Relaxed structures from a DFT study of the reaction NH2* + H* → NH3(g) (recombinative desorption) at two neighbouring top atoms (Al-NH2 and Al-H) on otherwise H-covered AlN(0001); H on three top atoms in four

They can include metastable forms, forms that only their symmetry keeps from distorting, and reference structures, such as a clean host or a free molecule. Many lattices were held, and may come from another functional. Learned potentials proposed many of the starting structures, and made any amorphous part.

A slab (48 Al, 3 B, 9 F, 19 H and 49 N atoms), relaxed in r2SCAN+rVV10 with the first 45 atoms held:
128
Lattice="10.7519 0 0 -5.3759 9.3114 0 0 0 25" pbc="T T F"
F 3.006 1.156 6
F 8.248 2.026 6
F -0.502 3.026 6
F -2.37 4.259 6
F 2.872 5.129 6
F 4.874 6.13 6
F 3.006 7.363 6
F -2.504 8.233 6
F -0.502 9.234 6
B 3.584 0 6.457
B -1.792 3.104 6.457
B 3.584 6.208 6.457
H 8.96 0 6.987
H 0.896 1.552 6.987
H 6.272 1.552 6.987
H 3.584 3.104 6.987
H 0.896 4.656 6.987
H 6.272 4.656 6.987
H -1.792 6.208 6.987
H -4.48 7.76 6.987
H 0.896 7.76 6.987
N 3.584 0 7.997
N 8.96 0 7.997
N 0.896 1.552 7.997
N 6.272 1.552 7.997
N -1.792 3.104 7.997
N 3.584 3.104 7.997
N 0.896 4.656 7.997
N 6.272 4.656 7.997
N -1.792 6.208 7.997
N 3.584 6.208 7.997
N -4.48 7.76 7.997
N 0.896 7.76 7.997
Al 1.792 0 8.585
Al 7.168 0 8.585
Al -0.896 1.552 8.585
Al 4.48 1.552 8.585
Al 1.792 3.104 8.585
Al 7.168 3.104 8.585
Al -0.896 4.656 8.585
Al 4.48 4.656 8.585
Al -3.584 6.208 8.585
Al 1.792 6.208 8.585
Al -0.896 7.76 8.585
Al 4.48 7.76 8.585
N 7.167 0 10.459
N -0.894 1.549 10.472
N 4.485 1.558 10.465
N 1.793 3.104 10.458
N 7.165 3.103 10.475
N -0.896 4.661 10.475
N 4.483 4.653 10.476
N -3.581 6.205 10.458
N 1.786 6.21 10.476
N -0.892 7.753 10.463
N 4.48 7.764 10.473
N -3.591 9.31 10.463
Al 8.957 0.002 11.086
Al 0.899 1.548 11.084
Al 6.271 1.55 11.091
Al -1.79 3.105 11.091
Al 3.586 3.099 11.086
Al 0.894 4.655 11.083
Al 6.276 4.656 11.088
Al -1.789 6.215 11.096
Al 3.583 6.209 11.088
Al -4.477 7.758 11.082
Al 0.888 7.764 11.095
Al -1.79 9.309 11.073
N 6.277 7.749 12.946
N 8.957 0.004 12.959
N 0.904 1.55 12.953
N 6.273 1.546 12.963
N -1.787 3.105 13.007
N 3.583 3.095 12.961
N 0.895 4.652 12.955
N 6.276 4.655 12.964
N -1.792 6.219 12.972
N 3.581 6.207 13.007
N 0.884 7.772 12.969
N -1.79 9.31 12.951
Al 7.167 0.001 13.615
Al -0.868 1.525 13.576
Al 4.481 1.536 13.585
Al 1.789 3.098 13.586
Al 7.142 3.097 13.576
Al 4.494 4.625 13.559
Al -0.882 4.689 13.575
Al -3.581 6.211 13.609
Al 1.749 6.215 13.563
Al -0.907 7.776 13.627
Al 4.503 7.792 13.561
Al -3.578 9.301 13.573
N 4.478 7.774 15.449
N -3.608 9.278 15.424
N 7.173 0.007 15.476
N -0.867 1.541 15.477
N 4.49 1.565 15.454
N 1.804 3.109 15.454
N 7.171 3.109 15.474
N 4.477 4.646 15.47
N -0.874 4.669 15.473
N 1.768 6.211 15.453
N 7.164 6.196 15.469
N -0.91 7.779 15.503
Al -1.772 3.103 15.734
Al 3.572 6.222 15.679
Al 3.576 3.078 16.038
Al 3.535 0.03 16.146
Al 6.271 1.537 16.147
Al 0.914 4.645 16.141
Al 6.288 4.673 16.148
Al -4.475 7.748 16.147
Al 8.949 0.002 16.166
Al 0.961 1.523 16.167
Al -1.805 6.228 16.17
Al 0.882 7.786 16.17
H 8.991 0.027 17.75
H 6.218 1.629 17.737
H 1.047 4.615 17.735
H 6.16 4.601 17.739
H 6.205 7.71 17.731
H -1.809 6.105 17.751
H 0.965 7.718 17.751
N 3.644 3.158 17.998
H 4.489 3.631 18.338
H 3.646 2.2 18.362
H 2.816 3.623 18.38

A slab (48 Al, 3 B, 9 F, 16 H and 48 N atoms), relaxed in r2SCAN+rVV10 with the first 45 atoms held:
124
Lattice="10.7519 0 0 -5.3759 9.3114 0 0 0 25" pbc="T T F"
F 3.006 1.156 6
F 8.248 2.026 6
F -0.502 3.026 6
F -2.37 4.259 6
F 2.872 5.129 6
F 4.874 6.13 6
F 3.006 7.363 6
F -2.504 8.233 6
F -0.502 9.234 6
B 3.584 0 6.457
B -1.792 3.104 6.457
B 3.584 6.208 6.457
H 8.96 0 6.987
H 0.896 1.552 6.987
H 6.272 1.552 6.987
H 3.584 3.104 6.987
H 0.896 4.656 6.987
H 6.272 4.656 6.987
H -1.792 6.208 6.987
H -4.48 7.76 6.987
H 0.896 7.76 6.987
N 3.584 0 7.997
N 8.96 0 7.997
N 0.896 1.552 7.997
N 6.272 1.552 7.997
N -1.792 3.104 7.997
N 3.584 3.104 7.997
N 0.896 4.656 7.997
N 6.272 4.656 7.997
N -1.792 6.208 7.997
N 3.584 6.208 7.997
N -4.48 7.76 7.997
N 0.896 7.76 7.997
Al 1.792 0 8.585
Al 7.168 0 8.585
Al -0.896 1.552 8.585
Al 4.48 1.552 8.585
Al 1.792 3.104 8.585
Al 7.168 3.104 8.585
Al -0.896 4.656 8.585
Al 4.48 4.656 8.585
Al -3.584 6.208 8.585
Al 1.792 6.208 8.585
Al -0.896 7.76 8.585
Al 4.48 7.76 8.585
N 9.856 1.548 10.471
N 4.487 1.557 10.465
N 1.791 3.106 10.457
N 7.167 3.107 10.475
N -0.9 4.662 10.474
N 4.484 4.654 10.472
N 1.789 6.214 10.475
N 7.169 6.204 10.461
N -0.891 7.752 10.464
N 4.478 7.762 10.475
N -3.592 9.307 10.464
N 1.795 9.309 10.46
Al 8.962 0.001 11.096
Al 0.894 1.548 11.077
Al 6.28 1.551 11.082
Al -1.789 3.103 11.095
Al 3.588 3.104 11.077
Al 0.891 4.664 11.075
Al 6.271 4.655 11.096
Al -1.792 6.216 11.1
Al 3.584 6.205 11.094
Al 0.889 7.764 11.099
Al 6.27 7.753 11.083
Al -1.789 9.307 11.066
N 6.289 1.548 12.947
N 0.902 1.55 12.944
N 3.583 3.098 12.945
N 0.888 4.67 12.94
N 6.268 7.744 12.949
N -1.791 9.31 12.947
N 8.969 0.003 12.975
N -1.78 3.101 13.014
N 6.265 4.651 12.977
N -1.798 6.226 12.979
N 3.582 6.196 13.014
N 0.883 7.774 12.977
Al 4.496 1.549 13.537
Al 1.784 3.115 13.547
Al -3.589 9.298 13.543
Al 7.175 0.004 13.617
Al -0.858 1.527 13.602
Al 7.147 3.098 13.581
Al 4.482 4.61 13.599
Al -0.884 4.694 13.575
Al 1.754 6.218 13.573
Al 7.162 6.205 13.62
Al -0.906 7.779 13.631
Al 4.496 7.775 13.581
N 4.528 1.56 15.395
N 1.768 3.148 15.389
N -3.61 9.278 15.401
N 7.194 0.011 15.473
N -0.824 1.554 15.529
N 7.18 3.106 15.474
N 4.442 4.595 15.532
N -0.893 4.693 15.466
N 1.76 6.226 15.463
N 7.148 6.191 15.476
N 4.476 7.75 15.474
N -0.929 7.818 15.533
Al -1.766 3.115 15.748
Al 3.562 6.193 15.749
Al 3.531 0.099 15.986
Al 6.289 1.541 16.145
Al 1.048 1.563 16.138
Al 3.503 2.978 16.117
Al 0.898 4.659 16.14
Al 6.277 7.742 16.147
Al 6.273 4.653 16.188
Al -1.824 6.234 16.182
Al 0.892 7.803 16.18
Al 3.587 9.31 16.185
H 6.207 1.577 17.727
H 0.961 4.586 17.724
H -4.466 7.819 17.73
H 8.999 0.006 17.767
H 6.228 4.619 17.771
H -1.812 6.154 17.762
H 0.956 7.753 17.759

A slab (48 Al, 3 B, 9 F, 16 H and 48 N atoms), relaxed in r2SCAN+rVV10 with the first 45 atoms held:
124
Lattice="10.7519 0 0 -5.3759 9.3114 0 0 0 25" pbc="T T F"
F 3.006 1.156 6
F 8.248 2.026 6
F -0.502 3.026 6
F -2.37 4.259 6
F 2.872 5.129 6
F 4.874 6.13 6
F 3.006 7.363 6
F -2.504 8.233 6
F -0.502 9.234 6
B 3.584 0 6.457
B -1.792 3.104 6.457
B 3.584 6.208 6.457
H 8.96 0 6.987
H 0.896 1.552 6.987
H 6.272 1.552 6.987
H 3.584 3.104 6.987
H 0.896 4.656 6.987
H 6.272 4.656 6.987
H -1.792 6.208 6.987
H -4.48 7.76 6.987
H 0.896 7.76 6.987
N 3.584 0 7.997
N 8.96 0 7.997
N 0.896 1.552 7.997
N 6.272 1.552 7.997
N -1.792 3.104 7.997
N 3.584 3.104 7.997
N 0.896 4.656 7.997
N 6.272 4.656 7.997
N -1.792 6.208 7.997
N 3.584 6.208 7.997
N -4.48 7.76 7.997
N 0.896 7.76 7.997
Al 1.792 0 8.585
Al 7.168 0 8.585
Al -0.896 1.552 8.585
Al 4.48 1.552 8.585
Al 1.792 3.104 8.585
Al 7.168 3.104 8.585
Al -0.896 4.656 8.585
Al 4.48 4.656 8.585
Al -3.584 6.208 8.585
Al 1.792 6.208 8.585
Al -0.896 7.76 8.585
Al 4.48 7.76 8.585
N 9.854 1.548 10.471
N 4.489 1.558 10.463
N 1.79 3.107 10.457
N 7.168 3.108 10.476
N -0.902 4.663 10.475
N 4.485 4.656 10.471
N 1.789 6.216 10.476
N 7.169 6.202 10.462
N -0.89 7.751 10.463
N 4.476 7.762 10.476
N -3.593 9.306 10.463
N 1.796 9.308 10.462
Al 8.962 0.002 11.1
Al 0.893 1.548 11.074
Al 6.282 1.551 11.081
Al -1.788 3.102 11.099
Al 3.59 3.105 11.074
Al 0.889 4.668 11.072
Al 6.27 4.655 11.1
Al -1.793 6.219 11.103
Al 3.584 6.204 11.1
Al 0.888 7.766 11.103
Al 6.268 7.751 11.081
Al -1.788 9.306 11.061
N 6.294 1.547 12.945
N 0.902 1.55 12.94
N 3.583 3.098 12.94
N 0.884 4.678 12.933
N 6.265 7.738 12.945
N -1.791 9.31 12.938
N 8.973 0.005 12.983
N -1.777 3.099 13.024
N 6.262 4.648 12.983
N -1.799 6.232 12.984
N 3.581 6.193 13.025
N 0.88 7.779 12.984
Al 4.497 1.544 13.528
Al 1.783 3.121 13.524
Al -3.585 9.293 13.528
Al 7.176 0.006 13.623
Al -0.85 1.526 13.612
Al 7.148 3.096 13.585
Al 4.48 4.603 13.612
Al -0.886 4.7 13.576
Al 1.75 6.222 13.577
Al 7.16 6.204 13.622
Al -0.912 7.789 13.647
Al 4.497 7.774 13.586
N 4.538 1.559 15.377
N 1.759 3.162 15.361
N -3.618 9.265 15.377
N 7.201 0.014 15.48
N 7.186 3.105 15.479
N -0.897 4.702 15.467
N 1.753 6.232 15.468
N 7.141 6.187 15.48
N 4.471 7.745 15.48
N -0.802 1.559 15.556
N 4.429 4.579 15.556
N -0.94 7.838 15.551
Al 3.555 6.189 15.75
Al -1.76 3.121 15.751
Al 3.508 0.133 16.043
Al 6.286 1.542 16.14
Al 1.09 1.56 16.096
Al 3.481 2.94 16.097
Al 0.892 4.664 16.129
Al 6.275 7.743 16.14
Al 6.272 4.648 16.196
Al -1.829 6.245 16.188
Al 0.884 7.812 16.188
Al 3.592 9.309 16.196
H 6.183 1.578 17.723
H 0.955 4.547 17.714
H -4.455 7.849 17.723
H 9.005 0.01 17.779
H 6.245 4.621 17.779
H -1.822 6.151 17.768
H 0.961 7.76 17.768
